Relaxed structures from a DFT study of interstitial B in Ta2O5 (C2/c)

They can include metastable forms and reference structures, such as a clean host or a free molecule. Learned potentials proposed many of the starting structures, and made any amorphous part.

A periodic cell (BO50Ta20, charge +3), relaxed in r2SCAN:
71
Lattice="6.4114 -7.3006 0.0282 -7.7548 -2.4335 5.341 -5.068 -7.3006 -5.3974" pbc="T T T"
Ta -0.867 -13.374 -4.134
O -5.542 -6.978 -4.086
Ta -3.64 -10.896 -3.99
Ta -3.784 -6.531 -3.89
O -1.844 -14.931 -3.366
O -1.782 -10.087 -3.383
O 2.274 -11.753 -2.948
O -4.278 -9.395 -2.892
O -0.876 -7.477 -2.657
O -7.178 -9.984 -2.591
O -0.767 -12.442 -2.547
O -3.301 -11.831 -2.015
O 3.129 -9.369 -1.972
O -3.368 -6.917 -2.039
Ta -1.42 -10.896 -1.488
Ta -7.871 -8.498 -1.48
O 0.354 -10.233 -1.352
Ta -1.442 -6.054 -1.427
O 0.311 -5.325 -1.361
Ta -4.238 -13.356 -1.316
O -6.038 -12.711 -1.315
O -6.082 -7.833 -1.331
Ta 2.128 -10.901 -1.159
Ta -4.348 -8.606 -1.199
Ta 2.097 -5.998 -1.228
O -2.453 -14.221 -0.666
O -8.864 -11.834 -0.739
O -2.443 -9.379 -0.725
O 3.92 -6.949 -0.692
O -2.459 -4.512 -0.698
O -4.948 -5.185 -0.253
O -4.939 -10.128 -0.182
O 1.441 -2.743 -0.209
O 1.42 -7.532 -0.13
O -7.833 -14.358 0.12
O -1.488 -11.853 0.128
O -7.889 -9.475 0.092
O -1.439 -7.032 0.108
O -1.434 -2.169 0.128
O -4.913 -14.764 0.209
O -10.42 -10.175 0.585
O -3.931 -7.681 0.632
O -3.961 -2.78 0.63
O 2.439 -5.199 0.695
O -4.065 -12.667 0.876
Ta -8.48 -10.991 1.173
Ta -2.081 -8.552 1.241
Ta -8.29 -6.041 1.217
Ta -2.056 -3.66 1.25
O -0.327 -9.273 1.318
O -6.635 -6.871 1.329
B -4.474 -13.952 1.411
O -6.74 -11.688 1.372
Ta 1.433 -8.531 1.412
Ta -4.855 -6.094 1.375
O -0.312 -4.387 1.369
Ta -5.012 -10.863 1.543
O -9.658 -7.422 1.908
O -3.143 -10.076 1.983
O -3.106 -5.215 1.973
O -5.652 -4.595 2.402
O -5.717 -9.403 2.505
O 0.71 -7.096 2.608
O -2.102 -7.571 2.798
O -8.456 -5.081 2.784
O -4.609 -6.949 3.341
O -4.625 -2.111 3.336
Ta -2.745 -10.906 3.946
Ta -2.741 -6.091 3.945
O -0.97 -10.199 4.047
Ta -5.626 -3.681 3.988

A periodic cell (BO50Ta20, charge +1), relaxed in r2SCAN:
71
Lattice="6.4114 -7.3006 0.0282 -7.7548 -2.4335 5.341 -5.068 -7.3006 -5.3974" pbc="T T T"
O 1.087 -13.697 -4.062
Ta -0.896 -13.478 -4.089
Ta -3.673 -10.96 -3.964
Ta -3.236 -6.331 -3.701
O -1.775 -14.994 -3.364
O -1.793 -10.113 -3.391
O 1.919 -11.763 -3.077
O -4.296 -9.453 -2.894
O -7.205 -10.028 -2.603
O -0.899 -7.575 -2.631
O -0.848 -12.464 -2.54
O -3.337 -11.844 -2.025
O 3.144 -9.415 -1.969
O -3.404 -6.95 -1.785
Ta -1.451 -10.92 -1.461
Ta -1.505 -6.046 -1.502
O -6.065 -12.696 -1.388
O 0.328 -10.215 -1.369
Ta -7.887 -8.561 -1.435
O -6.125 -7.814 -1.41
Ta 2.084 -10.955 -1.318
Ta 2.084 -6.052 -1.25
O 0.345 -5.39 -1.332
Ta -4.266 -13.381 -1.232
Ta -4.384 -8.576 -1.247
O -2.492 -4.487 -0.774
O -2.51 -14.312 -0.674
O -8.862 -11.875 -0.721
O -2.495 -9.419 -0.701
O 4.015 -6.892 -0.643
O -4.944 -5.165 -0.232
O 1.436 -2.743 -0.17
O -5.029 -10.024 -0.142
O 1.481 -7.542 -0.072
O -5.161 -14.761 0.086
O -1.396 -11.897 0.1
O -7.842 -9.529 0.118
O -1.45 -7.044 0.143
O -1.451 -2.107 0.153
O -7.57 -14.186 0.281
O -10.345 -10.161 0.581
O -3.997 -2.808 0.606
O -3.9 -12.478 0.671
O -3.985 -7.689 0.694
O 2.552 -5.173 0.701
B -6.363 -14.643 0.888
Ta -8.452 -11.076 1.204
Ta -2.094 -8.482 1.193
Ta -8.442 -6.028 1.227
Ta -2.119 -3.618 1.182
O -0.353 -9.302 1.296
O -6.713 -6.84 1.279
O -0.362 -4.38 1.301
O -6.696 -11.718 1.353
Ta 1.387 -8.592 1.436
Ta -4.955 -6.123 1.366
Ta -4.918 -10.963 1.455
O -9.472 -7.555 1.87
O -3.141 -10.071 2.014
O -3.099 -5.225 1.994
O -5.647 -4.615 2.457
O -5.661 -9.499 2.553
O 0.771 -7.122 2.636
O -8.471 -5.087 2.819
O -2.103 -7.61 2.856
O -4.621 -2.143 3.341
O -4.596 -6.949 3.361
Ta -2.76 -6.064 3.825
Ta -2.75 -10.887 3.91
O -0.976 -10.211 4.051
Ta -5.648 -3.703 4.05

A periodic cell (BO50Ta20, charge -1), relaxed in r2SCAN:
71
Lattice="6.4114 -7.3006 0.0282 -7.7548 -2.4335 5.341 -5.068 -7.3006 -5.3974" pbc="T T T"
Ta -0.806 -13.394 -4.153
O -5.659 -7.236 -4.064
Ta -3.611 -11.031 -3.965
Ta -3.566 -6.169 -3.755
B -4.683 -8.01 -3.458
O -1.869 -14.929 -3.374
O -1.86 -10.037 -3.374
O -4.519 -9.327 -3.06
O 2.028 -11.97 -2.753
O -0.783 -12.425 -2.579
O -7.158 -9.95 -2.622
O -0.7 -7.52 -2.54
O -3.333 -11.796 -2.028
O 3.125 -9.382 -2.017
O -3.08 -6.825 -1.81
Ta -1.502 -10.944 -1.454
Ta -7.831 -8.489 -1.484
O 0.3 -10.233 -1.375
Ta -1.324 -6.006 -1.358
O -6.074 -12.667 -1.333
O -6.099 -7.738 -1.271
Ta 2.154 -6.111 -1.298
O 0.446 -5.268 -1.334
Ta -4.359 -13.504 -1.187
Ta 2.076 -10.894 -1.249
Ta -4.263 -8.318 -1.223
O -2.462 -14.256 -0.691
O -8.844 -11.852 -0.722
O -2.434 -9.335 -0.739
O 3.954 -6.96 -0.708
O -2.427 -4.496 -0.693
O -4.922 -9.974 -0.234
O 1.447 -7.581 -0.158
O -4.996 -14.947 -0.097
O -4.962 -5.091 -0.122
O 1.455 -2.714 -0.114
O -7.814 -14.381 0.1
O -1.463 -11.903 0.121
O -7.815 -9.477 0.087
O -1.444 -2.185 0.086
O -1.323 -7.003 0.193
O -10.245 -10.099 0.589
O -3.952 -12.527 0.663
O -3.915 -7.581 0.666
O 2.441 -5.245 0.695
O -3.955 -2.768 0.664
Ta -8.491 -10.932 1.232
Ta -2.078 -8.528 1.232
Ta -8.506 -6.128 1.202
Ta -2.113 -3.669 1.227
O -6.722 -11.681 1.272
Ta -4.953 -10.951 1.319
O -0.333 -9.274 1.342
O -6.731 -6.804 1.314
O -0.347 -4.383 1.33
Ta 1.442 -8.523 1.444
Ta -4.976 -6.051 1.448
O -3.116 -10.072 1.952
O -9.494 -7.66 1.979
O -3.103 -5.2 2.009
O -5.637 -9.461 2.458
O 0.722 -7.056 2.569
O -5.622 -4.598 2.559
O -2.099 -7.572 2.805
O -8.511 -5.132 2.763
O -4.619 -2.095 3.346
O -4.593 -6.973 3.354
Ta -2.781 -10.949 3.889
Ta -2.772 -6.068 3.935
O -1 -10.242 4.04
Ta -5.62 -3.607 4.151

A periodic cell (BO50Ta20, atomic moments summing to 0.8 μB), relaxed in r2SCAN:
71
Lattice="6.4114 -7.3006 0.0282 -7.7548 -2.4335 5.341 -5.068 -7.3006 -5.3974" pbc="T T T"
Ta -0.813 -13.394 -4.157
O -5.557 -7.188 -4.17
Ta -3.62 -11.044 -3.978
Ta -3.543 -6.129 -3.748
O -1.82 -14.94 -3.383
O -1.867 -10.043 -3.371
B -4.735 -8.016 -3.435
O -4.542 -9.317 -3.093
O 2.016 -11.975 -2.756
O -0.782 -12.44 -2.583
O -7.17 -9.969 -2.6
O -0.718 -7.517 -2.532
O -3.328 -11.789 -2.034
O 3.121 -9.393 -2.024
O -3.081 -6.811 -1.794
Ta -1.504 -10.941 -1.454
Ta -7.841 -8.503 -1.465
O 0.302 -10.238 -1.379
O -6.074 -12.67 -1.338
O -6.094 -7.761 -1.301
Ta 2.161 -6.112 -1.315
Ta -1.319 -6.002 -1.334
O 0.452 -5.274 -1.325
Ta -4.349 -13.488 -1.191
Ta 2.079 -10.887 -1.241
Ta -4.242 -8.312 -1.222
O -2.452 -14.251 -0.696
O -8.851 -11.852 -0.706
O -2.437 -9.336 -0.742
O 3.952 -6.963 -0.713
O -2.425 -4.489 -0.687
O -4.922 -9.972 -0.247
O 1.455 -7.582 -0.161
O -4.971 -14.93 -0.088
O -4.956 -5.101 -0.13
O 1.459 -2.732 -0.123
O -7.807 -14.39 0.106
O -1.46 -11.892 0.123
O -7.864 -9.47 0.112
O -1.451 -2.176 0.103
O -1.326 -7.004 0.21
O -10.332 -10.115 0.633
O -3.949 -12.519 0.656
O -3.918 -7.593 0.666
O 2.461 -5.251 0.696
O -3.959 -2.775 0.661
Ta -2.076 -8.533 1.248
Ta -8.499 -6.117 1.201
Ta -2.116 -3.668 1.239
O -6.733 -11.667 1.281
Ta -8.503 -10.942 1.253
Ta -4.953 -10.945 1.309
O -0.324 -9.27 1.34
O -6.73 -6.807 1.311
O -0.349 -4.394 1.331
Ta 1.441 -8.516 1.438
Ta -4.975 -6.054 1.441
O -3.123 -10.076 1.952
O -9.504 -7.646 1.987
O -3.108 -5.204 2.015
O -5.64 -9.456 2.442
O 0.755 -7.05 2.565
O -5.626 -4.599 2.553
O -2.097 -7.575 2.815
O -8.515 -5.138 2.767
O -4.589 -6.971 3.353
O -4.62 -2.096 3.354
Ta -2.779 -10.956 3.896
Ta -2.772 -6.065 3.94
O -0.999 -10.254 4.016
Ta -5.624 -3.614 4.138

A periodic cell (BO50Ta20, charge +2, atomic moments summing to 0.8 μB), relaxed in r2SCAN:
71
Lattice="6.4114 -7.3006 0.0282 -7.7548 -2.4335 5.341 -5.068 -7.3006 -5.3974" pbc="T T T"
Ta -0.8 -13.454 -4.093
O -5.376 -6.788 -4.093
Ta -3.587 -10.93 -3.968
Ta -3.563 -6.239 -3.907
O -1.776 -14.951 -3.363
O -1.764 -10.097 -3.377
O 1.789 -11.754 -2.989
O -4.275 -9.436 -2.871
O -7.182 -9.995 -2.617
O -0.784 -7.584 -2.605
O -0.801 -12.456 -2.541
O -3.356 -6.884 -2.06
O -3.3 -11.819 -2.028
O 3.132 -9.41 -2.002
O -6.1 -12.665 -1.484
Ta -1.396 -6.072 -1.47
Ta -1.41 -10.918 -1.443
Ta -7.857 -8.534 -1.45
O -6.088 -7.782 -1.388
Ta -4.283 -13.296 -1.268
O 0.352 -10.193 -1.325
Ta -4.344 -8.535 -1.263
O 0.34 -5.337 -1.341
Ta 2.12 -10.919 -1.204
Ta 2.116 -6.071 -1.234
O -8.844 -11.843 -0.729
O -2.477 -9.395 -0.699
O 4.001 -6.897 -0.667
O -2.471 -4.528 -0.734
O -2.58 -14.351 -0.649
O -5.016 -10.026 -0.2
O -4.96 -5.166 -0.217
O 1.462 -2.695 -0.156
O 1.463 -7.522 -0.077
O -1.4 -11.933 0.101
O -7.749 -9.546 0.087
O -1.464 -7.033 0.11
O -1.45 -2.148 0.119
O -5.282 -14.423 0.204
O -7.605 -14.158 0.327
O -3.858 -12.424 0.645
O -10.311 -10.035 0.582
O -3.978 -2.785 0.62
O -3.965 -7.658 0.651
O 2.554 -5.168 0.675
B -6.394 -13.709 1.038
O -6.578 -12.184 1.172
Ta -8.378 -11.043 1.183
Ta -2.113 -8.532 1.216
Ta -8.54 -6.067 1.214
Ta -2.066 -3.661 1.219
O -0.344 -9.254 1.315
O -6.765 -6.832 1.282
O -0.302 -4.359 1.322
Ta -4.96 -10.922 1.421
Ta -5.011 -6.129 1.368
Ta 1.412 -8.546 1.463
O -3.162 -10.064 1.982
O -9.624 -7.605 1.986
O -3.112 -5.22 1.997
O -5.698 -9.501 2.548
O -5.638 -4.615 2.473
O 0.756 -7.106 2.649
O -2.113 -7.612 2.838
O -8.502 -5.114 2.789
O -4.607 -6.962 3.343
O -4.602 -2.13 3.334
Ta -2.792 -6.062 3.819
Ta -2.756 -10.913 3.918
O -0.98 -10.213 4.017
Ta -5.63 -3.673 4.049

A periodic cell (BO50Ta20, charge +3), relaxed in r2SCAN:
71
Lattice="6.4114 -7.3006 0.0282 -7.7548 -2.4335 5.341 -5.068 -7.3006 -5.3974" pbc="T T T"
Ta -0.758 -13.508 -4.131
O -5.384 -6.872 -4.073
Ta -3.615 -10.995 -3.971
Ta -3.648 -6.115 -3.976
O -1.769 -14.994 -3.379
O -1.757 -10.102 -3.373
O -4.275 -9.49 -2.86
O 2.151 -11.922 -2.817
O -0.705 -12.513 -2.549
O -7.179 -10.044 -2.517
O -0.753 -7.605 -2.433
O -3.253 -11.845 -2.034
O 3.168 -9.39 -1.994
O -3.25 -6.953 -2.004
Ta -1.425 -5.951 -1.574
Ta -1.36 -11.024 -1.546
O -6.078 -12.703 -1.373
O 0.371 -10.251 -1.36
Ta -7.871 -8.527 -1.406
O -6.087 -7.803 -1.39
Ta -4.303 -13.37 -1.287
Ta -4.33 -8.486 -1.318
O 0.366 -5.378 -1.342
Ta 2.145 -10.952 -1.247
Ta 2.15 -6.095 -1.245
O -2.37 -9.353 -0.755
O -2.45 -14.253 -0.697
O -8.818 -11.836 -0.684
O 4.003 -6.967 -0.688
O -2.376 -4.451 -0.72
O -4.942 -14.892 -0.174
O -4.895 -10.01 -0.157
O -4.9 -5.161 -0.15
O 1.485 -2.717 -0.151
O 1.492 -7.588 -0.142
O -7.764 -14.392 0.142
O -1.438 -11.834 0.147
O -7.843 -9.448 0.183
O -1.296 -2.036 0.203
O -1.505 -6.815 0.295
O -10.343 -10.102 0.64
O -3.955 -12.527 0.667
O -3.92 -7.694 0.657
O 2.519 -5.228 0.68
O -3.894 -2.79 0.68
Ta -2.119 -8.839 1.066
Ta -8.533 -6.026 1.159
Ta -2.024 -3.46 1.202
O -6.78 -11.702 1.294
Ta -8.549 -10.929 1.292
O -0.318 -9.277 1.292
O -6.77 -6.836 1.262
O -0.321 -4.383 1.316
Ta -5.045 -11.004 1.396
Ta 1.459 -8.531 1.447
Ta -5.036 -6.185 1.377
B -2.005 -6.393 1.493
O -2.832 -5.33 1.82
O -3.096 -10.121 2.006
O -9.501 -7.646 1.969
O -5.603 -9.476 2.512
O -1.971 -7.368 2.504
O 0.785 -7.046 2.527
O -5.444 -4.657 2.529
O -8.492 -5.167 2.801
O -4.501 -6.988 3.318
O -4.608 -2.097 3.364
Ta -2.747 -10.957 3.901
O -0.971 -10.236 3.926
Ta -2.819 -6.062 4.078
Ta -5.63 -3.65 4.09

A periodic cell (BO50Ta20, charge +3), relaxed in r2SCAN:
71
Lattice="6.4114 -7.3006 0.0282 -7.7548 -2.4335 5.341 -5.068 -7.3006 -5.3974" pbc="T T T"
Ta -0.714 -13.418 -4.098
O -5.371 -6.811 -4.05
Ta -3.594 -6.081 -3.995
Ta -3.69 -10.878 -3.908
O -1.82 -14.939 -3.425
O -1.802 -10.035 -3.381
O 2.154 -11.905 -2.847
O -4.342 -9.423 -2.835
O -0.775 -12.412 -2.567
O -7.203 -9.986 -2.548
O -0.489 -7.743 -2.332
O -3.281 -11.8 -2.033
O 3.13 -9.407 -2.006
O -3.18 -6.981 -2.041
B 0.769 -7.737 -1.762
Ta -7.847 -8.481 -1.468
Ta -1.459 -10.924 -1.437
O 0.335 -10.2 -1.397
O -6.09 -7.746 -1.382
Ta -1.499 -5.978 -1.401
Ta -4.261 -13.386 -1.332
O -6.033 -12.631 -1.348
Ta 2.088 -10.926 -1.287
O 0.357 -5.392 -1.33
Ta -4.316 -8.443 -1.249
Ta 2.225 -5.809 -1.117
O -2.462 -14.227 -0.716
O -8.836 -11.809 -0.711
O -2.48 -9.386 -0.679
O 3.845 -6.955 -0.654
O -2.451 -4.489 -0.681
O 1.149 -7.751 -0.419
O -4.942 -14.882 -0.212
O -4.983 -5.121 -0.225
O -4.998 -9.941 -0.132
O 1.459 -2.705 -0.149
O -7.924 -14.354 0.059
O -1.442 -11.893 0.129
O -7.884 -9.416 0.13
O -1.484 -6.993 0.149
O -1.468 -2.127 0.144
O -3.968 -12.502 0.64
O -10.342 -10.083 0.632
O -3.979 -2.75 0.641
O -3.971 -7.603 0.654
O 2.375 -5.245 0.72
Ta -8.531 -11.026 1.088
Ta -2.128 -8.511 1.225
Ta -8.487 -6.106 1.212
O -6.76 -11.654 1.283
O -0.357 -9.242 1.342
O -6.731 -6.798 1.321
O -0.361 -4.34 1.343
Ta -2.128 -3.623 1.266
Ta -4.924 -11.005 1.361
Ta 1.412 -8.556 1.45
Ta -4.973 -6.03 1.363
O -3.261 -9.998 2.016
O -9.481 -7.695 1.964
O -3.136 -5.187 1.999
O 0.764 -6.984 2.445
O -5.651 -4.58 2.52
O -5.914 -9.672 2.781
O -2.107 -7.555 2.816
O -8.55 -5.102 2.763
O -4.624 -6.921 3.29
O -4.677 -2.064 3.277
Ta -2.827 -10.94 3.924
Ta -2.689 -6.05 3.9
O -1.049 -10.208 4.007
Ta -5.71 -3.613 4.084

A periodic cell (BO50Ta20, charge +2, atomic moments summing to 0.8 μB), relaxed in r2SCAN:
71
Lattice="6.4114 -7.3006 0.0282 -7.7548 -2.4335 5.341 -5.068 -7.3006 -5.3974" pbc="T T T"
Ta -0.751 -13.484 -4.257
O -5.393 -6.821 -4.094
Ta -3.599 -11.016 -3.978
Ta -3.592 -6.103 -3.998
O -1.785 -14.956 -3.422
O -1.717 -10.173 -3.387
O -4.256 -9.492 -2.857
O 2.139 -11.911 -2.85
O -7.094 -9.961 -2.607
O -0.781 -7.61 -2.553
O -0.484 -12.724 -2.261
O -3.164 -11.886 -2.069
O 3.107 -9.391 -2.037
O -3.281 -6.969 -2.049
Ta -7.933 -8.583 -1.505
Ta -1.455 -6.106 -1.452
O -6.042 -12.658 -1.376
Ta -1.447 -10.899 -1.422
O 0.35 -10.278 -1.353
O -6.07 -7.493 -1.407
B -6.08 -6.077 -1.386
O 0.315 -5.361 -1.366
Ta -4.274 -13.399 -1.307
Ta 2.172 -10.889 -1.3
Ta -4.228 -8.546 -1.288
Ta 2.061 -6.086 -1.272
O -2.418 -14.265 -0.711
O -8.854 -11.83 -0.749
O -2.458 -9.374 -0.723
O 3.995 -6.965 -0.65
O -2.553 -4.587 -0.691
O -5.264 -5.437 -0.477
O -4.927 -14.896 -0.212
O -5.037 -9.952 -0.211
O 1.457 -7.611 -0.18
O 1.472 -2.75 -0.167
O -7.861 -14.308 0.149
O -1.463 -11.888 0.134
O -7.835 -9.471 0.089
O -1.436 -7.046 0.133
O -1.488 -2.213 0.074
O -3.956 -12.507 0.639
O -10.348 -10.119 0.618
O -4.01 -2.873 0.649
O -3.935 -7.642 0.657
O 2.482 -5.258 0.687
Ta -8.524 -10.993 1.209
Ta -8.537 -6.126 1.192
Ta -2.089 -3.69 1.233
O -6.74 -11.676 1.274
O -0.343 -9.255 1.331
Ta -2.107 -8.516 1.28
O -6.746 -6.802 1.309
O -0.314 -4.389 1.333
Ta -4.981 -10.966 1.352
Ta 1.428 -8.562 1.396
Ta -4.965 -6.166 1.504
O -9.537 -7.676 1.939
O -3.134 -10.08 1.971
O -3.12 -5.219 1.972
O -5.63 -9.484 2.51
O 0.779 -7.06 2.518
O -5.617 -4.574 2.454
O -8.515 -5.156 2.783
O -2.105 -7.583 2.859
O -4.626 -6.969 3.334
O -4.592 -2.1 3.344
Ta -2.736 -10.97 3.871
Ta -2.741 -6.056 3.942
O -0.99 -10.239 4.03
Ta -5.645 -3.687 4.092

A periodic cell (BO50Ta20, atomic moments summing to 0.8 μB), relaxed in r2SCAN:
71
Lattice="6.4114 -7.3006 0.0282 -7.7548 -2.4335 5.341 -5.068 -7.3006 -5.3974" pbc="T T T"
Ta -0.724 -13.229 -4.094
Ta -3.673 -10.943 -3.963
O -5.418 -6.773 -4.033
Ta -3.632 -6.115 -3.974
O -1.867 -10.051 -3.359
O -1.701 -14.863 -3.328
O -4.434 -9.429 -2.912
O 2.096 -11.866 -2.816
O -0.799 -7.607 -2.568
O -0.711 -12.25 -2.545
O -7.17 -9.966 -2.534
O -3.333 -11.786 -1.987
O 3.14 -9.37 -1.966
O -3.335 -6.942 -2.028
Ta -1.4 -6.114 -1.507
O -6.089 -12.632 -1.414
Ta -1.593 -10.837 -1.386
Ta -7.883 -8.504 -1.358
Ta -4.441 -8.435 -1.357
O -6.182 -7.661 -1.325
O 0.338 -5.369 -1.334
Ta -4.338 -13.347 -1.238
Ta 2.277 -10.985 -1.232
Ta 2.136 -6.051 -1.237
O 0.413 -10.144 -0.956
O -2.819 -9.395 -0.789
O -2.515 -14.278 -0.673
O -8.867 -11.83 -0.729
O 3.963 -6.92 -0.655
O -2.438 -4.521 -0.693
O -5.02 -14.85 -0.159
O -5.144 -9.948 -0.15
O -4.972 -5.132 -0.163
O 1.431 -2.708 -0.153
O 1.464 -7.557 -0.116
O -7.827 -14.288 0.07
O -1.514 -11.976 0.096
B -0.349 -9.761 0.115
O -1.411 -7.127 0.058
O -1.419 -2.147 0.134
O -7.849 -9.463 0.194
O -10.387 -10.073 0.626
O -3.979 -7.639 0.649
O -3.995 -12.503 0.67
O 2.458 -5.183 0.727
O -3.889 -2.736 0.709
Ta -2.181 -8.609 1.042
Ta -8.519 -11.052 1.178
Ta -8.55 -6.091 1.234
O -6.775 -6.806 1.325
O -0.352 -4.398 1.334
Ta -2.102 -3.615 1.288
O -6.769 -11.729 1.4
Ta -4.997 -10.928 1.392
O -0.129 -9.3 1.372
Ta -5.003 -6.103 1.394
Ta 1.694 -8.375 1.513
O -3.149 -10.111 1.946
O -9.576 -7.649 1.968
O -3.136 -5.188 1.97
O -5.655 -9.459 2.547
O -5.642 -4.588 2.504
O 0.775 -7.011 2.56
O -2.108 -7.604 2.715
O -8.543 -5.121 2.803
O -4.638 -6.946 3.34
O -4.597 -2.069 3.379
Ta -2.742 -6.153 3.787
Ta -2.775 -10.896 3.936
O -0.989 -10.217 4.008
Ta -5.623 -3.644 4.088

A periodic cell (BO50Ta20, charge +3), relaxed in r2SCAN:
71
Lattice="6.4114 -7.3006 0.0282 -7.7548 -2.4335 5.341 -5.068 -7.3006 -5.3974" pbc="T T T"
Ta -0.754 -13.49 -4.254
O -5.394 -6.817 -4.095
Ta -3.607 -11.017 -3.983
Ta -3.592 -6.103 -4.011
O -1.783 -14.956 -3.421
O -1.719 -10.175 -3.383
O -4.249 -9.493 -2.854
O 2.145 -11.919 -2.849
O -7.092 -9.957 -2.608
O -0.787 -7.603 -2.556
O -0.478 -12.731 -2.263
O -3.167 -11.885 -2.071
O 3.115 -9.39 -2.045
O -3.285 -6.977 -2.046
Ta -7.94 -8.583 -1.498
O -6.046 -12.651 -1.382
Ta -1.449 -10.9 -1.419
O 0.351 -10.29 -1.36
O -6.063 -7.498 -1.401
B -6.067 -6.08 -1.389
Ta -1.452 -6.107 -1.444
O 0.319 -5.37 -1.357
Ta -4.276 -13.393 -1.315
Ta 2.178 -10.881 -1.311
Ta -4.223 -8.541 -1.293
Ta 2.062 -6.1 -1.265
O -2.428 -14.272 -0.708
O -8.856 -11.831 -0.749
O -2.463 -9.384 -0.711
O -2.551 -4.589 -0.686
O 3.995 -6.964 -0.65
O -5.252 -5.44 -0.476
O -4.935 -14.891 -0.215
O -5.041 -9.943 -0.214
O 1.456 -7.619 -0.185
O 1.472 -2.751 -0.17
O -1.459 -11.896 0.132
O -7.832 -9.472 0.089
O -1.44 -7.048 0.136
O -1.493 -2.208 0.075
O -7.864 -14.306 0.157
O -3.949 -12.501 0.632
O -10.343 -10.11 0.61
O -4.01 -2.879 0.645
O -3.939 -7.637 0.66
O 2.484 -5.252 0.69
Ta -8.519 -10.997 1.214
Ta -8.539 -6.125 1.201
Ta -2.097 -3.682 1.233
O -6.736 -11.674 1.281
Ta -4.976 -10.958 1.348
O -0.344 -9.256 1.33
Ta -2.106 -8.514 1.291
O -6.733 -6.801 1.32
O -0.324 -4.385 1.325
Ta 1.425 -8.566 1.396
Ta -4.96 -6.155 1.499
O -9.534 -7.667 1.94
O -3.132 -10.082 1.973
O -3.135 -5.221 1.977
O -5.619 -4.568 2.445
O -5.632 -9.479 2.508
O 0.781 -7.063 2.519
O -8.52 -5.164 2.783
O -2.111 -7.581 2.868
O -4.646 -6.968 3.3
O -4.591 -2.099 3.347
Ta -2.733 -10.965 3.875
O -0.986 -10.241 4.028
Ta -2.734 -6.056 3.957
Ta -5.641 -3.691 4.09
